Relaxed structures: Fm-3m NdSb(100) on Pa-3 MgTe2(100)

5 cells of NdSb(100) on 2 of MgTe2(100), with [031] along [011]; the film is strained by −1.4% and −1.4% in the plane and +0.4% along its normal. The learned potential PET-MAD placed the film on the substrate, for up to three pairs of terminations. DFT then relaxed up to 6 Å on each side of the interface, with the rest of the substrate held and the rest of the film rigid, and the same atoms of each slab alone.

The interface (28 Mg, 20 Nd, 20 Sb and 56 Te atoms), relaxed in r2SCAN+rVV10:
124
Lattice="7.0431 7.0431 0 -7.0431 7.0431 0 0 0 50.4" pbc="T T F"
Te -0.823 2.591 7.343
Te -2.69 6.107 7.346
Te 4.353 6.107 7.346
Te -0.823 9.634 7.343
Mg -3.384 3.488 8.419
Mg -0.136 7.017 8.423
Mg 6.907 7.017 8.423
Mg -3.384 10.531 8.419
Te 0.804 4.244 8.872
Te -4.318 7.76 8.873
Te 2.725 7.76 8.873
Te 0.804 11.287 8.872
Te -0.826 0.832 11.011
Te -2.698 4.352 11.007
Te 4.345 4.352 11.007
Te -0.826 7.875 11.011
Mg 0.043 3.551 11.692
Mg -3.567 7.072 11.693
Mg 3.476 7.072 11.693
Mg 0.043 10.594 11.692
Te 2.724 2.724 12.532
Te -6.246 6.246 12.532
Te 0.797 6.246 12.532
Te 2.724 9.767 12.532
Te -0.798 2.724 14.458
Te -2.724 6.246 14.458
Te 4.319 6.246 14.458
Te -0.797 9.767 14.458
Mg 0 0 15.256
Mg -3.521 3.522 15.256
Mg 3.522 3.522 15.256
Mg 0 7.043 15.256
Te 0.797 4.319 16.054
Te -4.319 7.841 16.054
Te 2.724 7.841 16.054
Te 0.797 11.362 16.054
Te -0.797 0.798 17.98
Te -2.724 4.319 17.98
Te 4.319 4.319 17.98
Te -0.797 7.841 17.98
Mg 0 3.522 18.778
Mg -3.521 7.043 18.778
Mg 3.521 7.043 18.778
Mg 0 10.565 18.778
Te 2.724 2.724 19.575
Te -6.246 6.246 19.575
Te 0.797 6.246 19.575
Te 2.724 9.767 19.575
Te -0.798 2.724 21.502
Te -2.724 6.246 21.502
Te 4.319 6.246 21.502
Te -0.797 9.767 21.502
Mg 0 0 22.299
Mg -3.521 3.522 22.299
Mg 3.522 3.522 22.299
Mg 0 7.043 22.299
Te 0.797 4.319 23.097
Te -4.319 7.841 23.097
Te 2.724 7.841 23.097
Te 0.797 11.362 23.097
Te -0.797 0.798 25.023
Te -2.724 4.319 25.023
Te 4.319 4.319 25.023
Te -0.797 7.841 25.023
Mg 0.004 3.527 25.7
Mg -3.439 7.033 25.895
Mg 3.55 7.013 25.911
Mg -0.022 10.558 25.856
Te 2.679 2.703 26.578
Te 0.786 6.222 26.593
Te -6.183 6.268 26.572
Te 2.725 9.762 26.636
Te -0.773 9.925 28.543
Te -2.881 6.28 28.649
Te 4.176 6.429 28.73
Mg 3.562 3.648 29.133
Mg -0.236 7.165 29.083
Mg -3.584 3.648 29.243
Mg -0.117 13.859 29.154
Te -0.876 2.448 29.763
Te 0.909 4.606 30.051
Te 0.806 11.545 30.531
Te 2.191 7.848 30.633
Te -3.901 8.362 30.805
Nd 0.394 1.458 33.044
Nd 1.771 5.662 33.073
Sb 0.359 8.467 33.063
Sb -5.193 5.633 33.242
Sb 4.706 7.006 33.226
Nd 3.258 9.809 33.232
Sb -3.819 9.948 33.249
Nd -0.973 11.325 33.231
Sb -1.076 4.252 33.274
Nd -2.421 7.021 33.279
Sb 0.415 1.363 36.347
Nd -0.978 4.172 36.39
Nd -5.237 5.585 36.409
Sb 1.824 5.58 36.361
Sb -2.406 7.005 36.412
Nd 4.64 6.992 36.366
Nd 0.433 8.391 36.38
Nd -3.831 9.798 36.416
Sb 3.224 9.804 36.389
Sb -0.994 11.199 36.393
Nd 0.414 1.347 39.582
Sb -0.996 4.167 39.568
Sb -5.222 5.576 39.568
Nd 1.822 5.573 39.582
Nd -2.404 6.981 39.582
Sb 4.638 6.984 39.568
Sb 0.412 8.393 39.568
Sb -3.813 9.802 39.568
Nd 3.231 9.799 39.582
Nd -0.995 11.207 39.582
Nd -0.994 4.172 42.758
Nd -5.22 5.58 42.758
Nd 4.64 6.989 42.758
Nd 0.414 8.398 42.758
Nd -3.812 9.806 42.758
Sb 0.412 1.355 42.922
Sb 1.82 5.581 42.922
Sb -2.406 6.99 42.922
Sb 3.229 9.807 42.922
Sb -0.997 11.215 42.922

The strained slab of Fm-3m NdSb(100) alone (20 Nd and 20 Sb atoms), relaxed in r2SCAN+rVV10:
40
Lattice="7.0431 7.0431 0 -7.0431 7.0431 0 0 0 23.04" pbc="T T F"
Sb -1.008 4.164 6.68
Sb -5.234 5.572 6.68
Sb 4.626 6.981 6.68
Sb 0.4 8.389 6.68
Sb -3.825 9.798 6.68
Nd 0.401 1.346 6.868
Nd 1.809 5.572 6.868
Nd -2.417 6.981 6.868
Nd 3.218 9.798 6.868
Nd -1.008 11.207 6.868
Nd -1.007 4.157 9.935
Nd -5.233 5.566 9.935
Nd 4.627 6.975 9.935
Nd 0.401 8.383 9.935
Nd -3.825 9.792 9.935
Sb 0.401 1.34 9.981
Sb 1.81 5.566 9.981
Sb -2.416 6.974 9.981
Sb 3.218 9.792 9.981
Sb -1.007 11.2 9.981
Sb -1.007 4.151 13.145
Sb -5.233 5.56 13.145
Sb 4.627 6.969 13.145
Sb 0.402 8.377 13.145
Sb -3.824 9.786 13.145
Nd 0.403 1.331 13.159
Nd 1.812 5.557 13.159
Nd -2.414 6.966 13.159
Nd 3.22 9.783 13.159
Nd -1.006 11.192 13.159
Nd -1.005 4.156 16.335
Nd -5.231 5.565 16.335
Nd 4.629 6.973 16.335
Nd 0.403 8.382 16.335
Nd -3.822 9.791 16.335
Sb 0.401 1.339 16.499
Sb 1.809 5.565 16.499
Sb -2.416 6.974 16.499
Sb 3.218 9.791 16.499
Sb -1.008 11.2 16.499
